Relaxed structures: Fd-3m C(100) on I-42d ZnSiAs2(100)

10 cells of C(100) on 1 of ZnSiAs2(100), with [01-3] along [010]; the film is strained by −0.6% and −3.1% in the plane and +0.5% along its normal. The learned potential PET-MAD placed the film on the substrate, for up to three pairs of terminations. DFT then relaxed up to 6 Å on each side of the interface, with the rest of the substrate held and the rest of the film rigid, and the same atoms of each slab alone.

The interface (As32C160H20Si16Zn16), relaxed in r2SCAN+rVV10:
244
Lattice="5.5918 0 0 0 10.9018 0 0 0 50.4" pbc="T T F"
As 1.087 0.588 6.539
As 4.821 9.709 6.692
Si 2.855 10.704 8.016
Zn 0.359 2.205 8.197
Si 0.398 8.126 8.17
Zn 2.111 6.354 8.329
As 4.31 6.88 9.338
As 4.02 1.402 9.353
As 1.393 4.137 9.365
As 1.541 9.562 9.61
Zn 5.534 0.068 10.803
Si 2.773 2.779 10.79
Si 5.543 5.436 10.764
Zn 2.883 8.112 10.898
As 4.194 4.088 12.136
As 1.468 1.363 12.207
As 1.327 6.814 12.207
As 4.194 9.539 12.278
Si 2.796 0 13.605
Zn 0 2.725 13.605
Zn 2.796 5.451 13.605
Si 0 8.176 13.605
As 1.398 9.539 14.932
As 4.123 1.363 15.003
As 4.264 6.814 15.003
As 1.398 4.088 15.073
Zn 0 0 16.401
Si 2.796 2.725 16.401
Si 0 5.451 16.401
Zn 2.796 8.176 16.401
As 4.194 4.088 17.728
As 1.468 1.363 17.799
As 1.327 6.814 17.799
As 4.194 9.539 17.869
Si 2.796 0 19.197
Zn 0 2.725 19.197
Zn 2.796 5.451 19.197
Si 0 8.176 19.197
As 1.398 9.539 20.524
As 4.123 1.363 20.595
As 4.264 6.814 20.595
As 1.398 4.088 20.665
Zn 0 0 21.993
Si 2.796 2.725 21.993
Si 0 5.451 21.993
Zn 2.796 8.176 21.993
As 4.166 4.112 23.334
As 1.453 1.39 23.369
As 1.37 6.783 23.416
As 4.247 9.473 23.428
Si 2.823 10.881 24.666
Zn 5.468 2.654 24.782
Si 0.106 8.202 24.826
Zn 2.786 5.419 24.911
As 3.857 1.408 26.137
As 1.36 9.808 26.121
As 4.249 6.958 26.231
As 1.186 4.094 26.267
Zn 3.39 8.921 27.476
Si 0.065 5.658 27.658
Zn 5.215 0.36 27.777
Si 1.671 2.5 28.115
As 3.756 3.527 28.089
As 1.618 7.408 28.146
C 2.167 1.147 29.45
C 4.461 2.223 29.428
C 0.154 5.051 29.527
C 0.211 10.418 29.462
C 0.917 3.562 29.565
C 3.147 4.687 29.585
C 2.366 6.193 29.589
C 0.957 8.881 29.565
C 3.567 9.296 29.598
C 4.229 7.987 29.712
C 3.371 1.548 30.198
C 1.158 0.431 30.278
C 5.534 2.708 30.347
C 4.541 10.2 30.335
C 2.164 3.856 30.409
C 4.449 4.875 30.385
C 1.121 5.876 30.406
C 3.328 7.022 30.416
C 5.551 8.151 30.411
C 2.226 9.164 30.374
C 3.93 0.457 31.173
C 0.532 1.574 31.209
C 2.748 2.704 31.22
C 0.534 7.015 31.245
C 4.954 3.754 31.302
C 3.952 5.97 31.302
C 2.718 8.088 31.324
C 1.733 10.303 31.262
C 1.642 4.861 31.378
C 5.032 9.211 31.37
C 5.018 1.024 32.111
C 1.653 2.112 32.115
C 2.816 10.846 32.136
C 3.872 3.201 32.158
C 0.515 4.299 32.201
C 2.788 5.401 32.203
C 5.029 6.49 32.181
C 1.639 7.561 32.188
C 3.888 8.656 32.202
C 0.573 9.759 32.188
C 2.229 1.033 33.037
C 4.447 2.111 33.044
C 1.09 3.204 33.06
C 3.33 4.3 33.072
C 5.568 5.395 33.08
C 2.216 6.482 33.08
C 4.458 7.571 33.078
C 1.102 8.662 33.077
C 3.341 9.754 33.067
C 5.582 10.85 33.054
C 1.099 0.486 33.956
C 3.336 1.576 33.956
C 5.573 2.666 33.956
C 2.218 3.756 33.956
C 4.455 4.846 33.956
C 1.099 5.936 33.956
C 3.336 7.027 33.956
C 5.573 8.117 33.956
C 2.218 9.207 33.956
C 4.455 10.297 33.956
C 3.896 0.486 34.851
C 0.541 1.576 34.851
C 2.777 2.666 34.851
C 5.014 3.756 34.851
C 1.659 4.846 34.851
C 3.896 5.936 34.851
C 0.541 7.027 34.851
C 2.777 8.117 34.851
C 5.014 9.207 34.851
C 1.659 10.297 34.851
C 5.014 1.031 35.744
C 1.659 2.121 35.744
C 3.895 3.211 35.744
C 0.54 4.301 35.744
C 2.777 5.391 35.744
C 5.014 6.482 35.744
C 1.659 7.572 35.744
C 3.895 8.662 35.744
C 0.54 9.752 35.744
C 2.777 10.842 35.744
C 2.218 1.031 36.639
C 4.455 2.121 36.639
C 1.1 3.211 36.639
C 3.337 4.301 36.639
C 5.573 5.391 36.639
C 2.218 6.482 36.639
C 4.455 7.572 36.639
C 1.1 8.662 36.639
C 3.337 9.752 36.639
C 5.573 10.842 36.639
C 1.099 0.486 37.532
C 3.336 1.576 37.532
C 5.573 2.666 37.532
C 2.218 3.756 37.532
C 4.455 4.846 37.532
C 1.099 5.936 37.532
C 3.336 7.027 37.532
C 5.573 8.117 37.532
C 2.218 9.207 37.532
C 4.455 10.297 37.532
C 3.896 0.486 38.427
C 0.541 1.576 38.427
C 2.777 2.666 38.427
C 5.014 3.756 38.427
C 1.659 4.846 38.427
C 3.896 5.936 38.427
C 0.541 7.027 38.427
C 2.777 8.117 38.427
C 5.014 9.207 38.427
C 1.659 10.297 38.427
C 5.014 1.031 39.316
C 1.659 2.121 39.316
C 3.895 3.211 39.316
C 0.54 4.302 39.316
C 2.777 5.392 39.316
C 5.014 6.482 39.316
C 1.659 7.572 39.316
C 3.895 8.662 39.316
C 0.54 9.752 39.316
C 2.777 10.843 39.316
C 2.218 1.031 40.21
C 4.455 2.121 40.21
C 1.1 3.211 40.21
C 3.337 4.301 40.21
C 5.574 5.392 40.21
C 2.218 6.482 40.21
C 4.455 7.572 40.21
C 1.1 8.662 40.21
C 3.337 9.752 40.21
C 5.574 10.842 40.21
C 1.1 0.488 41.096
C 3.336 1.578 41.096
C 5.573 2.668 41.096
C 2.218 3.758 41.096
C 4.455 4.848 41.096
C 1.1 5.939 41.096
C 3.336 7.029 41.096
C 5.573 8.119 41.096
C 2.218 9.209 41.096
C 4.455 10.299 41.096
C 3.894 0.488 42
C 0.538 1.579 42
C 2.775 2.669 42
C 5.012 3.759 42
C 1.657 4.849 42
C 3.894 5.939 42
C 0.538 7.029 42
C 2.775 8.12 42
C 5.012 9.21 42
C 1.657 10.3 42
C 5.078 0.904 42.837
C 1.723 1.994 42.837
C 3.96 3.084 42.837
C 0.605 4.174 42.837
C 2.842 5.264 42.837
C 5.078 6.355 42.837
C 1.723 7.445 42.837
C 3.96 8.535 42.837
C 0.605 9.625 42.837
C 2.842 10.715 42.837
H 2.135 1.069 43.069
H 4.372 2.159 43.069
H 1.017 3.249 43.069
H 3.254 4.339 43.069
H 5.49 5.43 43.069
H 2.135 6.52 43.069
H 4.372 7.61 43.069
H 1.017 8.7 43.069
H 3.254 9.79 43.069
H 5.49 10.881 43.069
H 2.716 0.144 43.871
H 4.952 1.234 43.871
H 1.597 2.325 43.871
H 3.834 3.415 43.871
H 0.479 4.505 43.871
H 2.716 5.595 43.871
H 4.952 6.685 43.871
H 1.597 7.776 43.871
H 3.834 8.866 43.871
H 0.479 9.956 43.871

The strained slab of Fd-3m C(100) alone (C160H20), relaxed in r2SCAN+rVV10:
180
Lattice="5.5918 0 0 0 10.9018 0 0 0 28" pbc="T T F"
C 5.511 0.113 6.781
C 2.117 1.236 6.79
C 4.183 2.619 6.989
C 0.851 3.724 6.981
C 3.564 3.853 6.958
C 0.236 4.957 6.958
C 1.963 6.992 6.969
C 4.23 8.085 6.963
C 1.348 8.223 6.966
C 3.621 9.319 6.975
C 1.112 0.495 7.584
C 3.275 1.603 7.607
C 2.205 3.803 7.647
C 3.304 7.123 7.648
C 5.587 8.14 7.65
C 4.547 10.304 7.632
C 5.511 2.778 7.678
C 4.49 4.814 7.651
C 1.102 5.97 7.653
C 2.283 9.168 7.667
C 3.897 0.518 8.516
C 0.501 1.632 8.525
C 3.897 5.969 8.48
C 1.689 10.31 8.522
C 2.679 2.683 8.599
C 1.742 4.928 8.584
C 0.458 7.012 8.584
C 5.114 9.254 8.612
C 5.002 3.802 8.697
C 2.79 8.14 8.692
C 5.005 1.058 9.43
C 2.79 10.866 9.426
C 1.618 2.14 9.468
C 3.864 3.237 9.504
C 0.56 4.349 9.504
C 2.808 5.437 9.463
C 4.986 6.5 9.466
C 1.643 7.587 9.501
C 3.931 8.695 9.506
C 0.59 9.787 9.479
C 2.213 1.052 10.352
C 4.445 2.144 10.367
C 1.098 3.243 10.38
C 3.334 4.338 10.379
C 5.572 5.427 10.377
C 2.225 6.508 10.376
C 4.459 7.597 10.381
C 1.107 8.688 10.382
C 3.351 9.79 10.367
C 5.587 10.877 10.356
C 1.102 0.516 11.263
C 3.339 1.606 11.263
C 5.575 2.696 11.263
C 2.22 3.786 11.263
C 4.457 4.877 11.263
C 1.102 5.967 11.263
C 3.339 7.057 11.263
C 5.575 8.147 11.263
C 2.22 9.237 11.263
C 4.457 10.327 11.263
C 3.898 0.516 12.158
C 0.543 1.606 12.158
C 2.78 2.696 12.158
C 5.017 3.786 12.158
C 1.662 4.877 12.158
C 3.898 5.967 12.158
C 0.543 7.057 12.158
C 2.78 8.147 12.158
C 5.017 9.237 12.158
C 1.662 10.327 12.158
C 5.016 1.061 13.051
C 1.661 2.151 13.051
C 3.898 3.241 13.051
C 0.543 4.331 13.051
C 2.78 5.422 13.051
C 5.016 6.512 13.051
C 1.661 7.602 13.051
C 3.898 8.692 13.051
C 0.543 9.782 13.051
C 2.78 10.873 13.051
C 2.221 1.061 13.946
C 4.457 2.151 13.946
C 1.102 3.241 13.946
C 3.339 4.331 13.946
C 5.576 5.422 13.946
C 2.221 6.512 13.946
C 4.457 7.602 13.946
C 1.102 8.692 13.946
C 3.339 9.782 13.946
C 5.576 10.873 13.946
C 1.102 0.516 14.839
C 3.339 1.606 14.839
C 5.575 2.696 14.839
C 2.22 3.786 14.839
C 4.457 4.877 14.839
C 1.102 5.967 14.839
C 3.339 7.057 14.839
C 5.575 8.147 14.839
C 2.22 9.237 14.839
C 4.457 10.327 14.839
C 3.898 0.516 15.734
C 0.543 1.606 15.734
C 2.78 2.696 15.734
C 5.017 3.786 15.734
C 1.662 4.877 15.734
C 3.898 5.967 15.734
C 0.543 7.057 15.734
C 2.78 8.147 15.734
C 5.017 9.237 15.734
C 1.662 10.327 15.734
C 5.016 1.061 16.623
C 1.661 2.151 16.623
C 3.898 3.242 16.623
C 0.543 4.332 16.623
C 2.78 5.422 16.623
C 5.016 6.512 16.623
C 1.661 7.602 16.623
C 3.898 8.692 16.623
C 0.543 9.783 16.623
C 2.78 10.873 16.623
C 2.221 1.061 17.516
C 4.458 2.151 17.516
C 1.103 3.241 17.516
C 3.339 4.332 17.516
C 5.576 5.422 17.516
C 2.221 6.512 17.516
C 4.458 7.602 17.516
C 1.103 8.692 17.516
C 3.339 9.783 17.516
C 5.576 10.873 17.516
C 1.102 0.518 18.402
C 3.339 1.608 18.402
C 5.576 2.698 18.402
C 2.221 3.788 18.402
C 4.457 4.878 18.402
C 1.102 5.969 18.402
C 3.339 7.059 18.402
C 5.576 8.149 18.402
C 2.221 9.239 18.402
C 4.457 10.329 18.402
C 3.896 0.518 19.306
C 0.541 1.609 19.306
C 2.778 2.699 19.306
C 5.014 3.789 19.306
C 1.659 4.879 19.306
C 3.896 5.969 19.306
C 0.541 7.06 19.306
C 2.778 8.15 19.306
C 5.014 9.24 19.306
C 1.659 10.33 19.306
C 5.081 0.934 20.144
C 1.726 2.024 20.144
C 3.963 3.114 20.144
C 0.608 4.205 20.144
C 2.844 5.295 20.144
C 5.081 6.385 20.144
C 1.726 7.475 20.144
C 3.963 8.565 20.144
C 0.608 9.655 20.144
C 2.844 10.746 20.144
H 5.493 0.009 20.376
H 2.138 1.099 20.376
H 4.375 2.189 20.376
H 1.02 3.279 20.376
H 3.256 4.37 20.376
H 5.493 5.46 20.376
H 2.138 6.55 20.376
H 4.375 7.64 20.376
H 1.02 8.73 20.376
H 3.256 9.821 20.376
H 2.718 0.174 21.178
H 4.955 1.265 21.178
H 1.6 2.355 21.178
H 3.837 3.445 21.178
H 0.481 4.535 21.178
H 2.718 5.625 21.178
H 4.955 6.716 21.178
H 1.6 7.806 21.178
H 3.837 8.896 21.178
H 0.481 9.986 21.178
